Relaxed structures: P-3m1 Sb2Te(0001) on P42/nmc ZrO2(101)

3 cells of Sb2Te(0001) on 2 of ZrO2(101), with [01-10] along [010]; the film is strained by −2.3% and −3.8% in the plane and +4.9% along its normal. The learned potential PET-MAD placed the film on the substrate, for up to three pairs of terminations. DFT then relaxed up to 6 Å on each side of the interface, with the rest of the substrate held and the rest of the film rigid, and the same atoms of each slab alone.

The interface (56 O, 18 Sb, 9 Te and 28 Zr atoms), relaxed in r2SCAN+rVV10:
111
Lattice="-7.1917 0 0 -3.5958 -6.3232 0 0 0 51.2" pbc="T T F"
O -5.413 -0.567 6.707
O -1.818 -0.567 6.707
O -7.19 -4.065 6.923
O -3.594 -4.065 6.923
Zr -8.994 -5.008 7.536
Zr -5.399 -5.008 7.536
Zr -7.173 -1.747 7.653
Zr -3.577 -1.747 7.653
O -5.387 -2.622 8.225
O -1.791 -2.622 8.225
O -7.2 -6.211 8.484
O -3.604 -6.211 8.484
O -8.995 -4.787 9.621
O -5.399 -4.787 9.621
O -7.187 -2.025 9.889
O -3.591 -2.025 9.889
Zr -7.19 -6.034 10.536
Zr -3.594 -6.034 10.536
Zr -5.392 -2.908 10.481
Zr -1.796 -2.908 10.481
O -5.393 -0.58 11.108
O -1.797 -0.58 11.108
O -7.193 -4.152 11.387
O -3.597 -4.152 11.387
O -5.394 -2.713 12.571
O -1.798 -2.713 12.571
O -7.192 -6.301 12.866
O -3.596 -6.301 12.866
Zr -7.192 -3.995 13.457
Zr -3.596 -3.995 13.457
Zr -5.394 -0.834 13.457
Zr -1.798 -0.834 13.457
O -8.99 -4.852 14.05
O -5.394 -4.852 14.05
O -7.192 -2.117 14.344
O -3.596 -2.117 14.344
O -5.394 -0.668 15.528
O -1.798 -0.668 15.528
O -7.192 -4.256 15.823
O -3.596 -4.256 15.823
Zr -8.99 -5.112 16.415
Zr -5.394 -5.112 16.415
Zr -7.192 -1.951 16.415
Zr -3.596 -1.951 16.415
O -5.394 -2.807 17.007
O -1.798 -2.807 17.007
O -7.192 -0.072 17.302
O -3.596 -0.072 17.302
O -8.99 -4.946 18.486
O -5.394 -4.946 18.486
O -7.192 -2.211 18.781
O -3.596 -2.211 18.781
Zr -7.192 -6.229 19.373
Zr -3.596 -6.229 19.373
Zr -5.394 -3.067 19.373
Zr -1.798 -3.067 19.373
O -5.394 -0.762 19.965
O -1.798 -0.762 19.965
O -7.192 -4.35 20.26
O -3.596 -4.35 20.26
O -5.468 -2.898 21.446
O -1.79 -2.917 21.44
O -7.194 -0.185 21.745
O -3.563 -0.125 21.723
Zr -3.519 -4.166 22.334
Zr -5.349 -1.008 22.264
Zr -1.796 -1.038 22.35
Zr -7.171 -4.177 22.357
O -8.96 -5.086 22.909
O -5.329 -4.977 22.988
O -3.605 -2.279 23.138
O -7.346 -2.325 23.293
O -5.421 -0.932 24.3
O -2.031 -0.758 24.393
O -3.464 -4.33 24.639
O -7.191 -4.541 24.72
Zr -5.211 -5.189 25.178
Zr -8.931 -5.475 25.27
Zr -7.191 -2.124 25.329
Zr -3.577 -2.077 25.25
O -5.379 -3.104 25.847
O -1.771 -2.83 25.998
O -7.243 -0.161 26.008
O -4.058 -0.401 26.335
Sb -5.934 -6.177 28.599
Sb -9.631 -4.302 28.651
Sb -6.146 -2.007 28.709
Sb -3.605 -2.043 30.038
Sb -7.227 -4.184 30.236
Sb -3.654 -6.26 30.352
Sb -8.393 -6.282 32.681
Sb -4.8 -4.166 32.681
Sb -1.206 -2.066 32.686
Sb -5.987 -6.279 34.257
Sb -2.391 -4.171 34.257
Sb -5.987 -2.063 34.257
Te -3.613 -6.279 36.999
Te -7.209 -4.172 36.999
Te -3.613 -2.064 36.999
Sb -8.397 -6.279 38.751
Sb -4.801 -4.171 38.751
Sb -1.205 -2.063 38.751
Te -5.985 -6.278 40.744
Te -2.389 -4.171 40.744
Te -5.985 -2.063 40.744
Sb -10.757 -6.279 42.769
Sb -7.162 -4.171 42.769
Sb -3.566 -2.063 42.769
Te -8.352 -6.278 44.506
Te -4.757 -4.17 44.506
Te -8.352 -2.063 44.506

The strained slab of P-3m1 Sb2Te(0001) alone (18 Sb and 9 Te atoms), relaxed in r2SCAN+rVV10:
27
Lattice="-7.1917 0 0 -3.5958 -6.3232 0 0 0 28.8" pbc="T T F"
Sb -6.03 -6.269 6.493
Sb -2.43 -4.164 6.493
Sb -6.026 -2.052 6.493
Sb -3.623 -6.27 8.059
Sb -7.215 -4.16 8.059
Sb -3.619 -2.057 8.059
Sb -8.39 -6.271 10.476
Sb -4.794 -4.163 10.477
Sb -1.199 -2.056 10.477
Sb -5.982 -6.271 12.045
Sb -2.386 -4.163 12.045
Sb -5.982 -2.055 12.045
Te -3.608 -6.272 14.787
Te -7.204 -4.164 14.787
Te -3.608 -2.056 14.787
Sb -8.392 -6.271 16.539
Sb -4.796 -4.163 16.539
Sb -1.2 -2.055 16.539
Te -5.98 -6.271 18.532
Te -2.384 -4.163 18.532
Te -5.98 -2.055 18.532
Sb -10.752 -6.271 20.557
Sb -7.157 -4.163 20.557
Sb -3.561 -2.055 20.557
Te -8.347 -6.27 22.293
Te -4.752 -4.163 22.293
Te -8.347 -2.055 22.293

The interface (56 O, 18 Sb, 9 Te and 28 Zr atoms), relaxed in r2SCAN+rVV10:
111
Lattice="-7.1917 0 0 -3.5958 -6.3232 0 0 0 51.2" pbc="T T F"
O -5.413 -0.567 6.58
O -1.818 -0.567 6.58
O -7.19 -4.065 6.796
O -3.594 -4.065 6.796
Zr -8.994 -5.008 7.41
Zr -5.399 -5.008 7.41
Zr -7.173 -1.747 7.527
Zr -3.577 -1.747 7.527
O -5.387 -2.622 8.099
O -1.791 -2.622 8.099
O -7.2 -6.211 8.358
O -3.604 -6.211 8.358
O -8.995 -4.787 9.494
O -5.399 -4.787 9.494
O -7.187 -2.025 9.762
O -3.591 -2.025 9.762
Zr -7.19 -6.034 10.409
Zr -3.594 -6.034 10.409
Zr -5.392 -2.908 10.355
Zr -1.796 -2.908 10.355
O -5.393 -0.58 10.981
O -1.797 -0.58 10.981
O -7.193 -4.152 11.261
O -3.597 -4.152 11.261
O -5.394 -2.713 12.444
O -1.798 -2.713 12.444
O -7.192 -6.301 12.739
O -3.596 -6.301 12.739
Zr -7.192 -3.995 13.331
Zr -3.596 -3.995 13.331
Zr -5.394 -0.834 13.331
Zr -1.798 -0.834 13.331
O -8.99 -4.852 13.923
O -5.394 -4.852 13.923
O -7.192 -2.117 14.218
O -3.596 -2.117 14.218
O -5.394 -0.668 15.402
O -1.798 -0.668 15.402
O -7.192 -4.256 15.697
O -3.596 -4.256 15.697
Zr -8.99 -5.112 16.289
Zr -5.394 -5.112 16.289
Zr -7.192 -1.951 16.289
Zr -3.596 -1.951 16.289
O -5.394 -2.807 16.881
O -1.798 -2.807 16.881
O -7.192 -0.072 17.176
O -3.596 -0.072 17.176
O -8.99 -4.946 18.36
O -5.394 -4.946 18.36
O -7.192 -2.211 18.655
O -3.596 -2.211 18.655
Zr -7.192 -6.229 19.247
Zr -3.596 -6.229 19.247
Zr -5.394 -3.067 19.247
Zr -1.798 -3.067 19.247
O -5.394 -0.762 19.839
O -1.798 -0.762 19.839
O -7.192 -4.35 20.134
O -3.596 -4.35 20.134
O -5.396 -2.915 21.319
O -1.83 -2.909 21.323
O -3.596 -0.168 21.602
O -7.174 -0.138 21.602
Zr -7.141 -4.157 22.212
Zr -3.581 -4.175 22.228
Zr -5.39 -1.029 22.2
Zr -1.781 -1.017 22.154
O -5.376 -5.067 22.8
O -8.945 -5.018 22.84
O -7.196 -2.268 23.051
O -3.673 -2.293 23.111
O -1.829 -0.894 24.199
O -5.492 -0.815 24.264
O -3.58 -4.498 24.512
O -7.119 -4.381 24.494
Zr -8.862 -5.222 25.041
Zr -5.326 -5.402 25.114
Zr -7.188 -2.064 25.141
Zr -3.623 -2.072 25.164
O -1.801 -3.062 25.729
O -5.376 -2.939 25.805
O -3.627 -0.163 25.957
O -0.257 -0.274 26.089
Te -5.742 -4.346 28.788
Te -2.159 -2.171 28.839
Te -5.702 -0.055 28.801
Sb -3.321 -4.301 30.532
Sb -3.337 -0.071 30.517
Sb -6.928 -2.179 30.566
Te -8.104 -4.282 32.553
Te -4.51 -2.199 32.577
Te -0.894 -0.097 32.565
Sb -5.679 -4.303 34.571
Sb -2.083 -2.195 34.571
Sb -5.679 -0.087 34.571
Te -3.275 -4.299 36.324
Te -6.871 -2.192 36.324
Te -3.275 -0.084 36.324
Sb -8.093 -4.298 39.064
Sb -4.497 -2.191 39.064
Sb -0.901 -0.083 39.064
Sb -5.682 -4.296 40.639
Sb -2.086 -2.188 40.639
Sb -5.682 -0.08 40.639
Sb -3.264 -4.298 43.025
Sb -6.859 -2.19 43.025
Sb -3.264 -0.083 43.025
Sb -8.046 -4.299 44.601
Sb -4.45 -2.191 44.601
Sb -0.854 -0.083 44.601

The strained slab of P-3m1 Sb2Te(0001) alone (18 Sb and 9 Te atoms), relaxed in r2SCAN+rVV10:
27
Lattice="-7.1917 0 0 -3.5958 -6.3232 0 0 0 28.8" pbc="T T F"
Te -5.701 -4.334 6.506
Te -2.106 -2.227 6.506
Te -5.701 -0.119 6.506
Sb -3.295 -4.332 8.23
Sb -6.89 -2.224 8.23
Sb -3.294 -0.116 8.23
Te -8.071 -4.334 10.256
Te -4.475 -2.226 10.256
Te -0.879 -0.118 10.256
Sb -5.655 -4.336 12.263
Sb -2.059 -2.229 12.263
Sb -5.654 -0.121 12.263
Te -3.251 -4.333 14.016
Te -6.846 -2.225 14.016
Te -3.251 -0.117 14.016
Sb -8.068 -4.332 16.756
Sb -4.472 -2.224 16.756
Sb -0.876 -0.117 16.756
Sb -5.658 -4.329 18.331
Sb -2.062 -2.222 18.331
Sb -5.658 -0.114 18.331
Sb -3.239 -4.332 20.717
Sb -6.835 -2.224 20.717
Sb -3.239 -0.116 20.717
Sb -8.021 -4.332 22.293
Sb -4.425 -2.225 22.293
Sb -0.83 -0.117 22.293
